Relaxed structures from a DFT study of these cases:
- methoxo(methyl)bis(methylcyclopentadienyl)hafnium adsorbed on a full inhibitor layer of pyridine (bound by pyridine → C5H4N* + ½ H2; 4.7 per nm²) on bare Cu(111)
- the reaction [C5H4N]* + Hf(MeCp)2Me(OMe) → Me* + [C5H4N]Hf(MeCp)2(OMe)* (Hf(MeCp)2Me(OMe) = methoxo(methyl)bis(methylcyclopentadienyl)hafnium) at a full inhibitor layer of pyridine (bound by pyridine → C5H4N* + ½ H2; 4.7 per nm²) on bare Cu(111)
- methoxo(methyl)bis(methylcyclopentadienyl)hafnium adsorbed on a full inhibitor layer of pyridine (bound by pyridine → C5H4N* + ½ H2; 4.7 per nm²), less one molecule per cell, on bare Cu(111)
- the reaction [C5H4N]* + Hf(MeCp)2Me(OMe) → Me* + [C5H4N]Hf(MeCp)2(OMe)* (Hf(MeCp)2Me(OMe) = methoxo(methyl)bis(methylcyclopentadienyl)hafnium) at a full inhibitor layer of pyridine (bound by pyridine → C5H4N* + ½ H2; 4.7 per nm²), less one molecule per cell, on bare Cu(111)
- the reaction Hf(MeCp)2Me(OMe) → Hf(MeCp)2(OMe)* + Me* (Hf(MeCp)2Me(OMe) = methoxo(methyl)bis(methylcyclopentadienyl)hafnium) at a full inhibitor layer of pyridine (bound by pyridine → C5H4N* + ½ H2; 4.7 per nm²), less one molecule per cell, on bare Cu(111)

They can include metastable forms and reference structures, such as a clean host or a free molecule. Learned potentials proposed many of the starting structures, and made any amorphous part.

A slab (C44Cu108H44HfN6O), relaxed in r2SCAN+rVV10 with the first 54 atoms held:
204
Lattice="13.0813 0 0 -6.5407 11.3288 0 0 0 30" pbc="T T F"
Cu 2.907 0 6
Cu 7.267 0 6
Cu 11.628 0 6
Cu 0.727 1.259 6
Cu 5.087 1.259 6
Cu 9.448 1.259 6
Cu -1.454 2.518 6
Cu 2.907 2.518 6
Cu 7.267 2.518 6
Cu 0.727 3.776 6
Cu 5.087 3.776 6
Cu 9.448 3.776 6
Cu -1.454 5.035 6
Cu 2.907 5.035 6
Cu 7.267 5.035 6
Cu -3.634 6.294 6
Cu 0.727 6.294 6
Cu 5.087 6.294 6
Cu -1.454 7.553 6
Cu 2.907 7.553 6
Cu 7.267 7.553 6
Cu -3.634 8.811 6
Cu 0.727 8.811 6
Cu 5.087 8.811 6
Cu -5.814 10.07 6
Cu -1.453 10.07 6
Cu 2.907 10.07 6
Cu 1.454 0 8.056
Cu 5.814 0 8.056
Cu 10.174 0 8.056
Cu -0.727 1.259 8.056
Cu 3.634 1.259 8.056
Cu 7.994 1.259 8.056
Cu 1.454 2.518 8.056
Cu 5.814 2.518 8.056
Cu 10.174 2.518 8.056
Cu -0.727 3.776 8.056
Cu 3.634 3.776 8.056
Cu 7.994 3.776 8.056
Cu -2.907 5.035 8.056
Cu 1.454 5.035 8.056
Cu 5.814 5.035 8.056
Cu -0.727 6.294 8.056
Cu 3.634 6.294 8.056
Cu 7.994 6.294 8.056
Cu -2.907 7.553 8.056
Cu 1.454 7.553 8.056
Cu 5.814 7.553 8.056
Cu -5.087 8.811 8.056
Cu -0.727 8.811 8.056
Cu 3.634 8.811 8.056
Cu -2.907 10.07 8.056
Cu 1.454 10.07 8.056
Cu 5.814 10.07 8.056
Cu 2.173 1.246 10.046
Cu 8.699 7.533 10.048
Cu -0.006 0.012 10.098
Cu 8.718 0.015 10.144
Cu 6.551 1.243 10.057
Cu 8.745 2.506 10.101
Cu -2.179 3.773 10.056
Cu 6.52 3.777 10.136
Cu 0.012 4.996 10.119
Cu 4.356 4.997 10.097
Cu 8.701 5.026 10.136
Cu -2.22 6.284 10.093
Cu 2.175 6.272 10.069
Cu -0.008 7.541 10.064
Cu 4.363 7.55 10.107
Cu -2.177 8.812 10.101
Cu 2.176 8.808 10.067
Cu 6.524 8.787 10.138
Cu -4.397 10.052 10.074
Cu -0.016 10.067 10.12
Cu 4.374 10.062 10.12
Cu -2.161 11.314 10.105
Cu 10.906 1.249 10.151
Cu -0.006 2.513 10.17
Cu 4.369 2.488 10.152
Cu 2.179 3.758 10.152
Cu 6.512 6.272 10.157
Cu 7.299 2.482 12.041
Cu -3.631 11.266 12.039
Cu 2.935 2.393 12.133
Cu 9.497 3.817 12.128
Cu -1.464 5.1 12.086
Cu 2.869 5.095 12.133
Cu 0.697 6.325 12.109
Cu -1.448 7.525 12.101
Cu 2.838 7.575 12.079
Cu -3.668 8.818 12.057
Cu 0.724 8.785 12.1
Cu 2.883 10.021 12.101
Cu -5.804 10.089 12.137
Cu 11.678 0.025 12.179
Cu 5.171 1.187 12.175
Cu 9.43 1.152 12.228
Cu 0.785 1.251 12.171
Cu -1.468 2.618 12.177
Cu 5.075 3.652 12.242
Cu 7.229 4.922 12.212
Cu 5.009 6.265 12.162
Cu -3.627 6.375 12.184
Cu 7.308 7.536 12.168
Cu 5.071 8.715 12.203
Cu -1.52 9.932 12.235
Cu 0.718 11.308 12.199
Cu 0.691 3.873 12.292
C 1.914 2.037 13.813
C 10.289 3.112 13.829
C 4.07 5.559 13.801
C 8.222 6.745 13.833
C 6.088 0.342 13.853
C 5.595 10.649 13.937
N 9.785 1.858 14.054
N 1.136 3.127 14.115
N 4.528 4.293 14.071
N 7.638 5.526 14.071
N 5.498 9.289 14.057
N -1.177 10.533 14.103
H 2.992 0.371 14.642
H 3.129 7.297 14.65
H 7.101 1.988 14.775
H -2.075 4.898 14.781
H -4.019 8.485 14.764
C 2.37 1.23 14.872
C 10.627 3.894 14.946
C 3.513 6.302 14.86
C 8.632 7.504 14.944
H -0.624 1.141 15.026
C 6.527 1.087 14.96
H -0.944 6.788 14.995
C 12.378 0.063 15.101
H 5.647 7.59 15.212
C 5.685 8.673 15.228
H 9.26 0.364 15.348
C 9.641 1.375 15.286
C 4.44 3.777 15.301
C 7.49 5.055 15.307
H 0.749 6.405 15.29
C -1.465 10.141 15.343
H 4.784 2.756 15.416
C 0.789 3.394 15.376
H 7.044 4.072 15.397
H -2.041 9.226 15.429
H 0.158 4.26 15.525
H 0.148 8.036 15.566
C -0.099 6.978 15.667
H 1.8 9.611 15.677
C 3.46 5.785 16.142
C 2.023 1.513 16.183
C 10.452 3.41 16.236
C 8.452 7.03 16.235
C 6.245 0.679 16.256
C 5.968 10.766 16.332
C 9.953 2.123 16.414
C 1.202 2.605 16.442
C 3.935 4.496 16.372
C 7.877 5.779 16.427
C 5.91 9.378 16.399
C -1.04 10.85 16.459
H 3.173 9.074 16.669
C 2.194 9.566 16.703
H 3.031 6.373 16.948
H 2.375 0.879 16.991
H 6.604 1.255 17.104
H 10.705 4.032 17.09
C -0.432 6.623 17.078
H -4.337 7.631 17.089
H 2.345 10.593 17.055
H 12.675 0.028 17.227
H 6.047 8.844 17.332
H 9.817 1.696 17.401
H 0.877 2.845 17.447
H 3.895 4.039 17.354
H 7.734 5.363 17.416
O 1.314 8.898 17.547
H -1.261 10.488 17.454
H 1.055 5.049 17.573
H -2.078 8.022 17.573
C 0.223 5.66 17.889
C -1.436 7.21 17.876
H 3.903 7.607 18.588
Hf 0.759 7.808 19.027
H 3.844 10.208 19.009
C -0.438 5.597 19.149
C -1.453 6.57 19.145
C 3.244 7.587 19.444
H -1.424 9.596 19.487
H 2.727 5.428 19.642
C 3.276 10.133 19.937
H 2.422 10.811 19.865
H -0.183 4.943 19.968
C 2.617 6.444 19.992
H -2.116 6.807 19.964
C -0.539 9.338 20.077
C 2.845 8.724 20.185
H 0.017 10.266 20.254
H 3.912 10.495 20.75
C 1.827 6.87 21.087
H -0.905 9 21.052
C 1.966 8.273 21.199
H 1.224 6.24 21.724
H 1.479 8.9 21.93

A slab (C44Cu108H44HfN6O), relaxed in r2SCAN+rVV10 with the first 54 atoms held:
204
Lattice="13.0813 0 0 -6.5407 11.3288 0 0 0 30" pbc="T T F"
Cu 2.907 0 6
Cu 7.267 0 6
Cu 11.628 0 6
Cu 0.727 1.259 6
Cu 5.087 1.259 6
Cu 9.448 1.259 6
Cu -1.454 2.518 6
Cu 2.907 2.518 6
Cu 7.267 2.518 6
Cu 0.727 3.776 6
Cu 5.087 3.776 6
Cu 9.448 3.776 6
Cu -1.454 5.035 6
Cu 2.907 5.035 6
Cu 7.267 5.035 6
Cu -3.634 6.294 6
Cu 0.727 6.294 6
Cu 5.087 6.294 6
Cu -1.454 7.553 6
Cu 2.907 7.553 6
Cu 7.267 7.553 6
Cu -3.634 8.811 6
Cu 0.727 8.811 6
Cu 5.087 8.811 6
Cu -5.814 10.07 6
Cu -1.453 10.07 6
Cu 2.907 10.07 6
Cu 1.454 0 8.056
Cu 5.814 0 8.056
Cu 10.174 0 8.056
Cu -0.727 1.259 8.056
Cu 3.634 1.259 8.056
Cu 7.994 1.259 8.056
Cu 1.454 2.518 8.056
Cu 5.814 2.518 8.056
Cu 10.174 2.518 8.056
Cu -0.727 3.776 8.056
Cu 3.634 3.776 8.056
Cu 7.994 3.776 8.056
Cu -2.907 5.035 8.056
Cu 1.454 5.035 8.056
Cu 5.814 5.035 8.056
Cu -0.727 6.294 8.056
Cu 3.634 6.294 8.056
Cu 7.994 6.294 8.056
Cu -2.907 7.553 8.056
Cu 1.454 7.553 8.056
Cu 5.814 7.553 8.056
Cu -5.087 8.811 8.056
Cu -0.727 8.811 8.056
Cu 3.634 8.811 8.056
Cu -2.907 10.07 8.056
Cu 1.454 10.07 8.056
Cu 5.814 10.07 8.056
Cu 8.696 7.533 10.045
Cu 0.001 0.018 10.098
Cu 8.711 0.011 10.136
Cu 6.547 1.24 10.057
Cu 10.903 1.245 10.146
Cu 2.173 1.251 10.052
Cu 8.742 2.501 10.105
Cu 2.184 3.76 10.142
Cu 6.522 3.776 10.136
Cu 10.897 3.767 10.051
Cu 0.013 5.016 10.118
Cu 4.362 4.999 10.091
Cu 8.707 5.017 10.14
Cu -2.213 6.3 10.102
Cu 2.162 6.274 10.077
Cu -0.011 7.543 10.059
Cu 4.374 7.554 10.095
Cu -2.172 8.801 10.111
Cu 2.161 8.803 10.076
Cu 6.53 8.793 10.141
Cu -4.397 10.056 10.075
Cu -0.013 10.051 10.138
Cu 4.38 10.064 10.115
Cu -2.163 11.313 10.098
Cu -0.008 2.515 10.165
Cu 4.368 2.489 10.157
Cu 6.518 6.268 10.157
Cu 7.295 2.476 12.044
Cu -1.492 5.07 12.049
Cu 2.89 7.572 12.05
Cu -3.639 11.276 12.041
Cu 2.934 2.399 12.143
Cu 2.884 5.096 12.12
Cu 0.695 6.336 12.142
Cu -3.676 8.815 12.051
Cu 2.889 10.019 12.084
Cu -5.803 10.107 12.15
Cu 11.688 0.034 12.171
Cu 9.423 1.137 12.218
Cu 5.166 1.193 12.177
Cu 0.79 1.275 12.192
Cu -1.471 2.604 12.178
Cu 5.08 3.658 12.24
Cu 9.492 3.789 12.156
Cu 0.688 3.88 12.239
Cu 7.241 4.917 12.221
Cu 5.021 6.269 12.159
Cu -3.636 6.365 12.169
Cu -1.443 7.524 12.155
Cu 7.297 7.538 12.162
Cu 5.08 8.73 12.21
Cu 0.729 8.768 12.157
Cu -1.551 9.965 12.204
Cu 0.711 11.296 12.198
C 6.109 0.29 13.845
C 1.875 2.131 13.833
C 10.311 3.022 13.842
C 4.036 5.561 13.796
C 8.175 6.785 13.823
C 0.044 7.51 13.857
C 5.676 10.681 13.923
N 9.781 1.776 14.065
N 1.153 3.271 14.088
N 4.552 4.316 14.065
N 7.672 5.533 14.08
N 5.539 9.326 14.059
N -1.224 10.52 14.09
H 0.556 6.626 14.264
H -0.98 7.493 14.26
H 0.539 8.391 14.293
H 2.906 0.479 14.742
H 3.133 7.305 14.675
H -4.108 8.561 14.72
H 7.143 1.919 14.775
H -1.986 4.776 14.804
C 2.333 1.381 14.931
C 3.549 6.321 14.878
C 8.615 7.554 14.916
C 6.521 1.048 14.955
H -0.521 1.182 14.994
C 10.691 3.78 14.963
C 12.46 0.107 15.08
H 5.62 7.643 15.242
C 5.684 8.724 15.243
C 9.646 1.28 15.293
C 0.879 3.654 15.336
C 4.577 3.833 15.309
C 7.637 5.041 15.318
C -1.593 10.184 15.322
H 9.247 0.272 15.356
H 4.946 2.822 15.421
H 7.258 4.03 15.423
H 0.307 4.568 15.448
H -2.222 9.303 15.413
C 6.138 0.707 16.243
C 2.052 1.777 16.23
C 10.528 3.281 16.25
C 3.637 5.846 16.177
C 8.552 7.057 16.209
C 6.007 10.825 16.322
C 9.995 2.008 16.423
C 1.303 2.929 16.442
C 4.157 4.575 16.401
C 8.062 5.773 16.419
H 0.983 6.817 16.412
H -1.68 7.048 16.415
C 5.903 9.44 16.409
C -1.212 10.916 16.442
H 3.299 6.457 17.007
H -4.204 7.668 17.047
H 2.414 1.19 17.069
H 6.459 1.315 17.084
H 10.817 3.884 17.105
H 12.709 0.095 17.212
C 0.334 6.58 17.241
C -1.076 6.708 17.244
H 1.684 10.245 17.253
H 9.865 1.569 17.406
H 1.059 3.285 17.436
H 4.216 4.151 17.396
H 8.011 5.335 17.409
H 5.999 8.918 17.353
H -1.562 10.624 17.424
C 1.565 9.927 18.278
H 2.907 8.158 18.433
C 0.727 6.095 18.51
C -1.544 6.312 18.518
H -3.692 9.817 18.505
H 1.741 5.895 18.827
H -2.576 6.324 18.844
Hf -0.206 8.35 18.891
C 2.23 8.846 18.914
H 6.682 0.104 19.126
C -0.426 5.962 19.338
O -1.911 9.193 19.314
C 0.793 10.586 19.282
H -3.755 8.26 19.353
C -3.297 9.259 19.364
C 1.802 8.793 20.267
H -3.629 9.769 20.276
C 0.933 9.896 20.501
H -0.592 4.247 20.616
C -0.48 5.335 20.695
H 2.128 8.085 21.016
H 0.433 5.531 21.259
H -1.322 5.711 21.276
H -0.718 10.668 21.627
C 0.273 10.243 21.795
H 0.863 10.978 22.349
H 0.16 9.362 22.428

A slab (C44Cu108H44HfN6O), relaxed in r2SCAN+rVV10 with the first 54 atoms held:
204
Lattice="13.0813 0 0 -6.5407 11.3288 0 0 0 30" pbc="T T F"
Cu 2.907 0 6
Cu 7.267 0 6
Cu 11.628 0 6
Cu 0.727 1.259 6
Cu 5.087 1.259 6
Cu 9.448 1.259 6
Cu -1.454 2.518 6
Cu 2.907 2.518 6
Cu 7.267 2.518 6
Cu 0.727 3.776 6
Cu 5.087 3.776 6
Cu 9.448 3.776 6
Cu -1.454 5.035 6
Cu 2.907 5.035 6
Cu 7.267 5.035 6
Cu -3.634 6.294 6
Cu 0.727 6.294 6
Cu 5.087 6.294 6
Cu -1.454 7.553 6
Cu 2.907 7.553 6
Cu 7.267 7.553 6
Cu -3.634 8.811 6
Cu 0.727 8.811 6
Cu 5.087 8.811 6
Cu -5.814 10.07 6
Cu -1.453 10.07 6
Cu 2.907 10.07 6
Cu 1.454 0 8.056
Cu 5.814 0 8.056
Cu 10.174 0 8.056
Cu -0.727 1.259 8.056
Cu 3.634 1.259 8.056
Cu 7.994 1.259 8.056
Cu 1.454 2.518 8.056
Cu 5.814 2.518 8.056
Cu 10.174 2.518 8.056
Cu -0.727 3.776 8.056
Cu 3.634 3.776 8.056
Cu 7.994 3.776 8.056
Cu -2.907 5.035 8.056
Cu 1.454 5.035 8.056
Cu 5.814 5.035 8.056
Cu -0.727 6.294 8.056
Cu 3.634 6.294 8.056
Cu 7.994 6.294 8.056
Cu -2.907 7.553 8.056
Cu 1.454 7.553 8.056
Cu 5.814 7.553 8.056
Cu -5.087 8.811 8.056
Cu -0.727 8.811 8.056
Cu 3.634 8.811 8.056
Cu -2.907 10.07 8.056
Cu 1.454 10.07 8.056
Cu 5.814 10.07 8.056
Cu 8.697 7.534 10.044
Cu 0.001 0.018 10.097
Cu 8.71 0.011 10.133
Cu 6.546 1.241 10.056
Cu 10.902 1.245 10.145
Cu 2.173 1.251 10.052
Cu 8.741 2.502 10.104
Cu 2.182 3.759 10.141
Cu 6.521 3.778 10.139
Cu 10.896 3.767 10.052
Cu 0.013 5.015 10.119
Cu 4.361 5 10.09
Cu 8.707 5.017 10.141
Cu -2.212 6.3 10.103
Cu 2.161 6.274 10.077
Cu -0.011 7.542 10.062
Cu 4.373 7.555 10.093
Cu -2.171 8.799 10.113
Cu 2.16 8.803 10.076
Cu 6.529 8.794 10.14
Cu -4.396 10.056 10.075
Cu -0.013 10.051 10.137
Cu 4.379 10.064 10.115
Cu -2.163 11.314 10.098
Cu -0.008 2.514 10.166
Cu 4.368 2.492 10.16
Cu 6.519 6.269 10.155
Cu 7.293 2.48 12.044
Cu 2.888 7.572 12.047
Cu -3.639 11.276 12.041
Cu 2.933 2.401 12.143
Cu -1.492 5.066 12.05
Cu 2.883 5.093 12.117
Cu 0.693 6.333 12.147
Cu -3.673 8.815 12.052
Cu 2.885 10.018 12.084
Cu -5.802 10.106 12.148
Cu 11.686 0.034 12.169
Cu 9.419 1.133 12.213
Cu 5.164 1.2 12.174
Cu 0.79 1.273 12.192
Cu -1.475 2.6 12.178
Cu 9.49 3.788 12.158
Cu 0.686 3.875 12.24
Cu 7.239 4.921 12.224
Cu 5.023 6.271 12.153
Cu -3.634 6.365 12.167
Cu -1.439 7.52 12.166
Cu 7.3 7.541 12.16
Cu 5.081 8.732 12.209
Cu 0.727 8.769 12.159
Cu -1.547 9.962 12.203
Cu 0.707 11.3 12.193
Cu 5.077 3.665 12.252
C 6.079 0.318 13.84
C 1.888 2.134 13.836
C 10.293 3.012 13.844
C 4.036 5.58 13.79
C 8.195 6.788 13.819
C 0.04 7.481 13.875
C 5.677 10.682 13.92
N 9.763 1.765 14.062
N 1.152 3.265 14.089
N 4.543 4.336 14.081
N 7.669 5.547 14.081
N 5.547 9.327 14.057
N -1.217 10.524 14.083
H 0.578 6.606 14.272
H -0.974 7.445 14.301
H 0.531 8.37 14.3
H 3.135 7.343 14.632
H 2.931 0.491 14.748
H -4.059 8.556 14.709
H 7.097 1.958 14.769
H -1.995 4.758 14.811
C 6.498 1.072 14.95
C 2.347 1.386 14.935
C 3.54 6.359 14.854
C 8.642 7.558 14.909
H -0.52 1.185 14.988
C 10.679 3.763 14.966
C 12.466 0.109 15.075
H 5.645 7.643 15.239
C 5.705 8.725 15.24
H 9.229 0.254 15.347
C 9.631 1.262 15.287
C 0.869 3.644 15.336
C 4.547 3.873 15.333
C 7.614 5.067 15.322
C -1.549 10.158 15.318
H 7.214 4.066 15.432
H 0.286 4.552 15.446
H -2.141 9.252 15.414
H 4.912 2.862 15.466
C 6.152 0.7 16.241
C 2.056 1.779 16.233
C 10.526 3.254 16.25
C 3.604 5.903 16.16
C 8.563 7.072 16.206
C 6.03 10.827 16.315
C 9.99 1.982 16.42
C 1.294 2.924 16.443
C 4.113 4.632 16.408
C 8.044 5.799 16.421
C 5.933 9.442 16.403
C -1.165 10.887 16.435
H 0.833 6.729 16.461
H -1.832 6.638 16.735
H 3.257 6.531 16.974
H -4.179 7.681 17.041
H 2.42 1.194 17.073
H 6.479 1.298 17.087
H 10.834 3.845 17.106
H 12.739 0.098 17.204
H 6.042 8.919 17.345
H 9.871 1.538 17.401
H 1.043 3.278 17.436
H 4.152 4.22 17.409
H 7.976 5.371 17.413
C 0.303 6.456 17.361
H -1.474 10.557 17.416
C -1.111 6.375 17.498
H 1.561 10.225 17.533
H -3.754 9.936 18.482
C 1.37 9.894 18.543
C 0.871 6.045 18.593
C -1.421 5.953 18.807
H 1.924 5.972 18.817
H 2.827 8.234 18.83
H -3.477 6.521 19.025
Hf -0.296 8.184 19.005
H 9.892 4.781 19.137
O -2.117 8.872 19.115
C 2.058 8.867 19.244
H -0.226 11.293 19.262
C -2.782 5.765 19.392
C -3.099 9.824 19.356
C -0.189 5.792 19.51
C 0.462 10.487 19.473
H -2.67 10.813 19.579
H -3.723 9.528 20.208
H -0.088 5.42 20.519
H -2.749 5.838 20.48
C 1.529 8.789 20.559
C 0.556 9.812 20.709
H 1.838 8.102 21.333
H -1.189 10.553 21.719
C -0.214 10.122 21.951
H -0.374 9.225 22.55
H 0.327 10.845 22.569

A slab (C30Cu108H24N6), relaxed in r2SCAN+rVV10 with the first 54 atoms held:
168
Lattice="13.0813 0 0 -6.5407 11.3288 0 0 0 25" pbc="T T F"
Cu 2.907 0 6
Cu 7.267 0 6
Cu 11.628 0 6
Cu 0.727 1.259 6
Cu 5.087 1.259 6
Cu 9.448 1.259 6
Cu -1.454 2.518 6
Cu 2.907 2.518 6
Cu 7.267 2.518 6
Cu 0.727 3.776 6
Cu 5.087 3.776 6
Cu 9.448 3.776 6
Cu -1.454 5.035 6
Cu 2.907 5.035 6
Cu 7.267 5.035 6
Cu -3.634 6.294 6
Cu 0.727 6.294 6
Cu 5.087 6.294 6
Cu -1.454 7.553 6
Cu 2.907 7.553 6
Cu 7.267 7.553 6
Cu -3.634 8.811 6
Cu 0.727 8.811 6
Cu 5.087 8.811 6
Cu -5.814 10.07 6
Cu -1.453 10.07 6
Cu 2.907 10.07 6
Cu 1.454 0 8.056
Cu 5.814 0 8.056
Cu 10.174 0 8.056
Cu -0.727 1.259 8.056
Cu 3.634 1.259 8.056
Cu 7.994 1.259 8.056
Cu 1.454 2.518 8.056
Cu 5.814 2.518 8.056
Cu 10.174 2.518 8.056
Cu -0.727 3.776 8.056
Cu 3.634 3.776 8.056
Cu 7.994 3.776 8.056
Cu -2.907 5.035 8.056
Cu 1.454 5.035 8.056
Cu 5.814 5.035 8.056
Cu -0.727 6.294 8.056
Cu 3.634 6.294 8.056
Cu 7.994 6.294 8.056
Cu -2.907 7.553 8.056
Cu 1.454 7.553 8.056
Cu 5.814 7.553 8.056
Cu -5.087 8.811 8.056
Cu -0.727 8.811 8.056
Cu 3.634 8.811 8.056
Cu -2.907 10.07 8.056
Cu 1.454 10.07 8.056
Cu 5.814 10.07 8.056
Cu 8.696 7.531 10.046
Cu 0 0.017 10.098
Cu 8.717 0.011 10.134
Cu 2.176 1.248 10.053
Cu 6.548 1.244 10.06
Cu 10.905 1.249 10.146
Cu 8.745 2.504 10.102
Cu 6.521 3.778 10.142
Cu 10.9 3.773 10.061
Cu 0.008 5 10.11
Cu 4.358 4.997 10.099
Cu 8.702 5.019 10.145
Cu -2.222 6.283 10.088
Cu 2.174 6.27 10.069
Cu -0.011 7.54 10.062
Cu 4.366 7.55 10.11
Cu -2.181 8.808 10.094
Cu 2.177 8.803 10.063
Cu 6.526 8.792 10.14
Cu -4.399 10.055 10.078
Cu -0.018 10.065 10.111
Cu 4.376 10.064 10.119
Cu -2.162 11.315 10.105
Cu -0.006 2.512 10.171
Cu 4.37 2.485 10.162
Cu 2.183 3.76 10.15
Cu 6.513 6.271 10.161
Cu 7.301 2.48 12.045
Cu -3.625 11.268 12.046
Cu 2.935 2.396 12.146
Cu -1.47 5.102 12.083
Cu 2.874 5.102 12.137
Cu 0.693 6.333 12.11
Cu -1.453 7.519 12.1
Cu 2.84 7.575 12.079
Cu -3.673 8.816 12.052
Cu 0.724 8.781 12.092
Cu 2.881 10.015 12.092
Cu -5.804 10.104 12.148
Cu 11.687 0.034 12.169
Cu 9.42 1.133 12.217
Cu 5.167 1.187 12.197
Cu 0.795 1.267 12.191
Cu -1.47 2.612 12.18
Cu 5.082 3.655 12.246
Cu 9.498 3.797 12.15
Cu 7.238 4.924 12.227
Cu 5.006 6.265 12.172
Cu -3.629 6.367 12.175
Cu 7.302 7.543 12.166
Cu 5.067 8.719 12.206
Cu -1.519 9.922 12.207
Cu 0.709 11.301 12.181
Cu 0.687 3.889 12.254
C 1.867 2.098 13.831
C 10.295 3.027 13.837
C 4.037 5.533 13.812
C 8.204 6.795 13.827
C 6 0.339 13.856
C 5.664 10.666 13.918
N 5.53 9.311 14.048
N 9.774 1.778 14.062
N 1.161 3.249 14.084
N 4.558 4.292 14.082
N 7.665 5.557 14.081
N -1.138 10.453 14.078
H 2.891 0.44 14.745
H 3.085 7.256 14.678
H -4.001 8.536 14.728
H 7.013 1.969 14.808
H -2.017 4.791 14.79
C 2.323 1.347 14.931
C 3.52 6.283 14.887
C 8.67 7.549 14.92
C 6.518 1.018 14.972
H -0.528 1.161 14.997
C 10.669 3.792 14.954
C 12.454 0.085 15.077
H 5.612 7.62 15.22
C 5.68 8.701 15.227
C 9.647 1.28 15.29
C 0.896 3.644 15.33
C 4.57 3.806 15.325
C 7.605 5.07 15.319
H -1.676 8.93 15.349
C -1.216 9.913 15.292
H 9.256 0.269 15.357
H 4.947 2.797 15.442
H 7.194 4.072 15.424
H 0.351 4.577 15.428
C 6.426 0.475 16.246
C 2.04 1.749 16.228
C 10.51 3.292 16.24
C 3.581 5.802 16.185
C 8.583 7.055 16.213
C 6.011 10.795 16.314
C 9.994 2.013 16.417
C 1.303 2.91 16.436
C 4.119 4.539 16.411
C 8.042 5.791 16.422
C 5.907 9.411 16.394
C -0.721 10.562 16.416
H 3.204 6.399 17.009
H 6.839 1.008 17.096
H 2.39 1.16 17.069
H 10.787 3.896 17.099
H -4.152 7.651 17.051
H 12.723 0.061 17.206
H 6.008 8.882 17.334
H 9.879 1.579 17.402
H 1.067 3.263 17.433
H 4.163 4.109 17.404
H 7.966 5.36 17.412
H -0.8 10.096 17.39
